Relaxed crystal structures

(CS2)(S12) (R-3m), relaxed in r2SCAN+rVV10:
{"group": "R-3m", "cell": {"a": 10.688, "c": 11.537}, "sites": [["C", "3a", 0, 0, 0], ["S", "6c", 0, 0, 0.1347], ["S", "18g", 0.3091, 0, 0.5], ["S", "18h", 0.1299, 0.8701, 0.5991]]}

Si4CS6 (F-43m), relaxed in r2SCAN+rVV10:
{"group": "F-43m", "cell": {"a": 9.46}, "sites": [["C", "4a", 0, 0, 0], ["Si", "16e", 0.1218, 0.1218, 0.1218], ["S", "24g", 0.9883, 0.25, 0.25]]}

Tl2CS3 (Cmcm), relaxed in r2SCAN+rVV10:
{"group": "Cmcm", "cell": {"a": 10.568, "b": 6.874, "c": 8.191}, "sites": [["Tl", "8e", 0.1643, 0, 0], ["C", "4c", 0, 0.481, 0.25], ["S", "4c", 0, 0.7288, 0.25], ["S", "8g", 0.1399, 0.3534, 0.25]]}

KTlCS3 (Cc), relaxed in r2SCAN+rVV10:
{"group": "Cc", "cell": {"a": 11.059, "b": 6.485, "c": 9.058, "beta": 117.25}, "sites": [["Tl", "4a", 0.1613, 0.1793, 0.1298], ["K", "4a", 0.8414, 0.8259, 0.8544], ["C", "4a", 0.0063, 0.5514, 0.2556], ["S", "4a", 0.0034, 0.8173, 0.2532], ["S", "4a", 0.1256, 0.4196, 0.4241], ["S", "4a", 0.8914, 0.4171, 0.0866]]}

Tl4SiCS6 (P-1), relaxed in r2SCAN+rVV10:
{"group": "P-1", "cell": {"a": 12.109, "b": 6.374, "c": 8.591, "alpha": 93.2, "beta": 114.66, "gamma": 84.59}, "sites": [["Tl", "2i", 0.1301, 0.1263, 0.1054], ["Tl", "2i", 0.8265, 0.2117, 0.3388], ["Tl", "2i", 0.6349, 0.7188, 0.1035], ["Tl", "2i", 0.3062, 0.6086, 0.3415], ["Si", "2i", 0.4701, 0.0684, 0.3236], ["C", "2i", -0.0092, 0.5616, 0.2527], ["S", "2i", 0.0038, 0.8283, 0.2805], ["S", "2i", 0.0913, 0.3926, 0.4033], ["S", "2i", 0.878, 0.4583, 0.0734], ["S", "2i", 0.6298, 0.8959, 0.5121], ["S", "2i", 0.5134, 0.3592, 0.2737], ["S", "2i", 0.3789, 0.8946, 0.1009]]}

Tl6SiCS7 (R3), relaxed in r2SCAN+rVV10:
{"group": "R3", "cell": {"a": 10.637, "c": 12.343}, "sites": [["Si", "3a", 0, 0, 0], ["S", "3a", 0, 0, 0.1716], ["S", "9b", 0.2151, 0.1557, 0.9472], ["C", "3a", 0, 0, 0.434], ["S", "9b", 0.186, 0.09, 0.4336], ["Tl", "9b", 0.3088, 0.0911, 0.1857], ["Tl", "9b", 0.2938, 0.1833, 0.7014]]}

Tl6SiCS7 (P1), no spin, relaxed in r2SCAN+rVV10:
{"group": "P1", "cell": {"a": 6.808, "b": 7.48, "c": 7.845, "alpha": 96.25, "beta": 80.06, "gamma": 92.46}, "sites": [["Si", "1a", 0, 0, 0], ["S", "1a", 0.1756, 0.2262, 0.0823], ["S", "1a", 0.1651, 0.8313, 0.7917], ["S", "1a", 0.7407, 0.094, 0.9225], ["S", "1a", 0.9, 0.848, 0.2155], ["C", "1a", 0.5772, 0.4563, 0.5397], ["S", "1a", 0.6569, 0.366, 0.3307], ["S", "1a", 0.7179, 0.6207, 0.6361], ["S", "1a", 0.3614, 0.3777, 0.6574], ["Tl", "1a", 0.4671, 1.0113, 0.2174], ["Tl", "1a", -0.0999, 0.4852, 0.9674], ["Tl", "1a", 0.9929, 0.1634, 0.4519], ["Tl", "1a", 1.1259, 0.6246, 0.4167], ["Tl", "1a", 0.532, 0.9916, 0.6265], ["Tl", "1a", 0.4136, 0.6074, 0.9681]]}

KAlSi3CS6 (R3m), relaxed in r2SCAN+rVV10:
{"group": "R3m", "cell": {"a": 6.755, "c": 16.984}, "sites": [["C", "3a", 0, 0, 0], ["Al", "3a", 0, 0, 0.1233], ["K", "3a", 0, 0, 0.5044], ["Si", "9b", 0.1585, 0.8415, 0.9612], ["S", "9b", 0.8228, 0.1772, 0.1709], ["S", "9b", 0.1719, 0.8281, 0.3408]]}

RbAl5CSe6 (F-43m), relaxed in r2SCAN+rVV10:
{"group": "F-43m", "cell": {"a": 10.449}, "sites": [["C", "4a", 0, 0, 0], ["Rb", "4b", 0.5, 0.5, 0.5], ["Al", "4d", 0.75, 0.75, 0.75], ["Al", "16e", 0.1082, 0.1082, 0.1082], ["Se", "24g", 0.9925, 0.25, 0.25]]}

RbScAl4CSe6 (F-43m), relaxed in r2SCAN+rVV10:
{"group": "F-43m", "cell": {"a": 10.601}, "sites": [["C", "4a", 0, 0, 0], ["Rb", "4b", 0.5, 0.5, 0.5], ["Sc", "4d", 0.75, 0.75, 0.75], ["Al", "16e", 0.1086, 0.1086, 0.1086], ["Se", "24g", -0.001, 0.25, 0.25]]}

CsYAl4CTe6 (F-43m), relaxed in r2SCAN+rVV10:
{"group": "F-43m", "cell": {"a": 11.565}, "sites": [["C", "4a", 0, 0, 0], ["Cs", "4b", 0.5, 0.5, 0.5], ["Y", "4d", 0.75, 0.75, 0.75], ["Al", "16e", 0.1032, 0.1032, 0.1032], ["Te", "24g", 0.0035, 0.25, 0.25]]}

CsScAl4CTe2Se4 (I-4m2), relaxed in r2SCAN:
{"group": "I-4m2", "cell": {"a": 7.688, "c": 11.049}, "sites": [["C", "2a", 0, 0, 0], ["Cs", "2b", 0, 0, 0.5], ["Sc", "2c", 0, 0.5, 0.25], ["Al", "8i", 0.2059, 0, 0.1143], ["Te", "4f", 0, 0.5, 0.998], ["Se", "8h", 0.7534, 0.2534, 0.25]]}

BaMgAl4CSe6 (F-43m), relaxed in r2SCAN:
{"group": "F-43m", "cell": {"a": 10.566}, "sites": [["C", "4a", 0, 0, 0], ["Ba", "4b", 0.5, 0.5, 0.5], ["Mg", "4d", 0.75, 0.75, 0.75], ["Al", "16e", 0.109, 0.109, 0.109], ["Se", "24g", 0.9973, 0.25, 0.25]]}

Al4HfCSe6 (F-43m), relaxed in r2SCAN:
{"group": "F-43m", "cell": {"a": 10.588}, "sites": [["C", "4a", 0, 0, 0], ["Hf", "4d", 0.75, 0.75, 0.75], ["Al", "16e", 0.1082, 0.1082, 0.1082], ["Se", "24g", 0.9985, 0.25, 0.25]]}

TlScAl4CSe6 (F-43m), relaxed in r2SCAN+rVV10:
{"group": "F-43m", "cell": {"a": 10.575}, "sites": [["C", "4a", 0, 0, 0], ["Tl", "4b", 0.5, 0.5, 0.5], ["Sc", "4d", 0.75, 0.75, 0.75], ["Al", "16e", 0.1086, 0.1086, 0.1086], ["Se", "24g", 0.9989, 0.25, 0.25]]}

Rb2ScAl9C2Se12 (P-4m2), relaxed in r2SCAN:
{"group": "P-4m2", "cell": {"a": 7.472, "c": 10.529}, "sites": [["Al", "1a", 0, 0, 0], ["Sc", "1c", 0.5, 0.5, 0.5], ["C", "2g", 0, 0.5, 0.7508], ["Rb", "2g", 0, 0.5, 0.2504], ["Al", "4k", 0.2145, 0.5, 0.8613], ["Al", "4j", 0.2812, 0, 0.3557], ["Se", "2e", 0, 0, 0.2398], ["Se", "2f", 0.5, 0.5, 0.2475], ["Se", "4h", 0.2413, 0.2413, 0], ["Se", "4i", 0.2498, 0.2498, 0.5]]}

RbScAl4CTeSe5 (Cm), relaxed in r2SCAN:
{"group": "Cm", "cell": {"a": 13.176, "b": 7.653, "c": 7.515, "beta": 124.74}, "sites": [["Rb", "2a", 0, 0, 0], ["Sc", "2a", 0.2631, 0, 0.7394], ["Al", "2a", 0.6079, 0, 0.3683], ["Al", "2a", 0.6127, 0, 0.8026], ["Al", "4b", 0.3873, 0.2088, 0.3671], ["C", "2a", 0.4992, 0, 0.4766], ["Te", "2a", 0.0045, 0, 0.5259], ["Se", "2a", 0.5054, 0, 0.9772], ["Se", "4b", 0.2388, 0.2412, 0.4629], ["Se", "4b", 0.2594, 0.2554, 0.9779]]}

RbScAl4CTeSe5 (Cm), relaxed in r2SCAN+rVV10:
{"group": "Cm", "cell": {"a": 13.131, "b": 7.626, "c": 7.494, "beta": 124.76}, "sites": [["Rb", "2a", 0, 0, 0], ["Sc", "2a", 0.2633, 0, 0.7361], ["Al", "2a", 0.6076, 0, 0.3641], ["Al", "2a", 0.6134, 0, 0.7993], ["Al", "4b", 0.3874, 0.209, 0.3645], ["C", "2a", 0.4993, 0, 0.4733], ["Te", "2a", 0.0046, 0, 0.5303], ["Se", "2a", 0.5056, 0, 0.9729], ["Se", "4b", 0.237, 0.2399, 0.4567], ["Se", "4b", 0.2613, 0.2565, 0.9753]]}

Tl4SiCS6 (P-1), relaxed in r2SCAN+rVV10:
{"group": "P-1", "cell": {"a": 6.482, "b": 12.45, "c": 8.881, "alpha": 94.94, "beta": 114.27, "gamma": 108.52}, "sites": [["Si", "2i", 0.9525, 0.0145, 0.8267], ["S", "2i", 0.2316, -0.0301, 0.0194], ["S", "2i", 1.1217, 0.1746, 0.785], ["S", "2i", 0.7181, 0.8859, 0.5983], ["Tl", "2i", 0.2304, 0.9196, 0.5897], ["Tl", "2i", 0.5399, 0.7265, 0.8372], ["C", "2i", -0.0124, 0.5278, 0.7533], ["S", "2i", -0.0376, 0.6613, 0.7636], ["S", "2i", 0.2155, 0.5073, 0.9184], ["S", "2i", 0.7897, 0.4143, 0.5736], ["Tl", "2i", 0.311, 0.3963, 0.6179], ["Tl", "2i", 0.7516, 0.2691, 0.8422]]}

Tl4SiCS6 (P-1), relaxed in r2SCAN+rVV10:
{"group": "P-1", "cell": {"a": 6.628, "b": 6.4, "c": 17.082, "alpha": 91.81, "beta": 112.19, "gamma": 114.05}, "sites": [["Si", "2i", 0.9276, 0.0412, 0.9109], ["S", "2i", 0.2539, 1.0258, 0.0023], ["S", "2i", 0.0154, 0.38, 0.8905], ["S", "2i", 0.7277, 0.7814, 0.7973], ["Tl", "2i", 0.2424, 0.806, 0.8074], ["Tl", "2i", 0.602, 0.423, 0.916], ["C", "2i", 1.0288, 0.0728, 0.3853], ["S", "2i", 1.0203, 0.3386, 0.3819], ["S", "2i", 0.2563, 0.0497, 0.4688], ["S", "2i", 0.8156, 0.831, 0.3026], ["Tl", "2i", 0.3015, 0.8286, 0.3063], ["Tl", "2i", 0.6439, 0.4859, 0.4236]]}
